Relaxed surfaces of ZrCeC2 (R-3m)

Miller indices refer to the conventional cell with roughly a = 3.5 Å, c = 17.0 Å. A slab's termination, or an adsorbate's site, needn't be the most stable one. Unless it was free, the lattice is the bulk crystal's, which may come from another functional.

A (10-14) slab (12 C, 6 Ce and 6 Zr atoms), relaxed in r2SCAN:
24
Lattice="3.4696 0 0 0 7.0664 0 0 0 28.0901" pbc="T T F"
Ce 1.735 1.771 7.757
C 0 3.669 7.969
C 0 7.037 8.016
Zr 1.735 5.37 8.052
Zr 0 0.036 10.326
C 1.735 1.679 10.336
C 1.735 5.42 10.255
Ce 0 3.499 10.353
C 0 0.037 12.742
Zr 1.735 1.702 12.816
Ce 1.735 5.243 12.8
C 0 3.368 12.889
C 1.735 1.743 15.201
Zr 0 3.409 15.274
C 1.735 5.074 15.349
Ce 0 6.934 15.29
Ce 1.735 1.612 17.737
C 0 3.432 17.754
Zr 1.735 5.075 17.764
C 0 6.758 17.835
Zr 0 6.807 20.038
C 1.735 1.442 20.121
C 1.735 5.141 20.074
Ce 0 3.339 20.333
